Relaxed structures from a DFT study of HexSH adsorbed on bare Cu2O(111)

They can include metastable forms and reference structures, such as a clean host or a free molecule. Learned potentials proposed many of the starting structures, and made any amorphous part.

A slab (C6Cu64H14O32S), relaxed in r2SCAN+rVV10 with the first 48 atoms held:
117
Lattice="11.9648 0 0 -5.9824 10.3618 0 0 0 33" pbc="T T F"
O 3.5 1.739 5
O 9.482 1.739 5
O 0.509 6.92 5
O 6.491 6.92 5
Cu -1.04 2.603 5.627
Cu 4.942 2.603 5.627
Cu -4.031 7.784 5.627
Cu 1.951 7.784 5.627
Cu 3.378 0.077 5.687
Cu 9.361 0.077 5.687
Cu 2.124 2.662 5.716
Cu 8.107 2.662 5.716
Cu 0.387 5.258 5.687
Cu 6.369 5.258 5.687
Cu -0.867 7.843 5.716
Cu 5.116 7.843 5.716
O 0.505 3.472 6.111
O 6.487 3.472 6.111
O -2.486 8.653 6.111
O 3.496 8.653 6.111
Cu -2.011 4.684 6.224
Cu 3.971 4.684 6.224
Cu -5.002 9.865 6.224
Cu 0.98 9.865 6.224
O -0.15 0.395 7.472
O 5.833 0.395 7.472
O -3.141 5.576 7.472
O 2.841 5.576 7.472
Cu 0.05 3.676 7.914
Cu 6.032 3.676 7.914
Cu -2.941 8.857 7.914
Cu 3.041 8.857 7.914
Cu 1.334 1.229 8.211
Cu 4.325 1.218 8.158
Cu 7.316 1.229 8.211
Cu 10.307 1.218 8.158
Cu -1.658 6.41 8.211
Cu 1.334 6.399 8.158
Cu 4.325 6.41 8.211
Cu 7.316 6.399 8.158
Cu 2.772 3.872 8.253
Cu 8.754 3.872 8.253
Cu -0.219 9.053 8.253
Cu 5.763 9.053 8.253
O 2.842 2.11 8.836
O 8.824 2.11 8.836
O -0.149 7.291 8.836
O 5.833 7.291 8.836
O 5.829 3.909 9.747
O -3.288 8.98 9.74
O 2.657 9.03 9.725
O -0.087 3.891 9.752
Cu -0.227 2.126 10.306
Cu 5.736 2.134 10.288
Cu 7.362 4.717 10.418
Cu -3.154 7.235 10.374
Cu -4.787 9.867 10.369
Cu -1.816 9.873 10.42
Cu 1.154 9.88 10.392
Cu 4.155 9.889 10.401
Cu -1.554 4.742 10.489
Cu 1.397 4.759 10.463
Cu 4.375 4.792 10.479
Cu 2.768 7.335 10.476
Cu 3.029 2.202 10.665
Cu 8.993 2.226 10.67
Cu -0.264 7.333 10.665
Cu 5.723 7.445 10.651
O 5.648 0.414 11.028
O 11.654 0.391 10.992
O -3.093 5.522 11.134
O 2.881 5.622 11.188
Cu 0.632 1.105 12.466
Cu 6.525 1.226 12.494
O 3.368 2.296 12.489
O 9.255 2.357 12.507
O -0.389 7.412 12.503
O 5.629 7.629 12.477
Cu -3.597 6.409 12.738
Cu 3.996 8.469 12.718
Cu 0.04 5.633 12.783
Cu 5.929 5.814 12.759
Cu 1.137 8.408 12.804
Cu 2.965 0.555 12.931
Cu 8.835 0.61 12.909
Cu -1.043 3.076 12.865
Cu 4.925 3.197 12.88
Cu 7.71 3.269 12.947
Cu -1.954 8.314 12.883
Cu -4.775 8.541 12.889
Cu 1.808 3.149 12.96
Cu 2.876 5.978 13.017
O 0.351 4.011 13.533
O 6.278 4.204 13.526
O 2.562 9.293 13.482
O -3.299 9.28 13.618
H -2.148 5.701 14.376
H 7.541 6.594 14.734
H 5.341 7.788 14.906
S 2.819 6.242 15.155
H 2.731 7.593 15.175
H 5.012 5.33 15.339
C -2.061 5.478 15.456
H -2.369 4.437 15.586
H -1.001 5.551 15.702
C 7.581 6.351 15.821
H 7.227 5.317 15.888
C 4.495 6.098 15.918
C 5.252 7.416 15.932
H -2.577 7.46 16.12
C -2.932 6.432 16.255
H 4.667 8.16 16.483
H 7.093 8.307 16.545
C 6.647 7.307 16.55
H 4.33 5.722 16.929
H -2.851 6.207 17.324
H 6.567 7.006 17.602
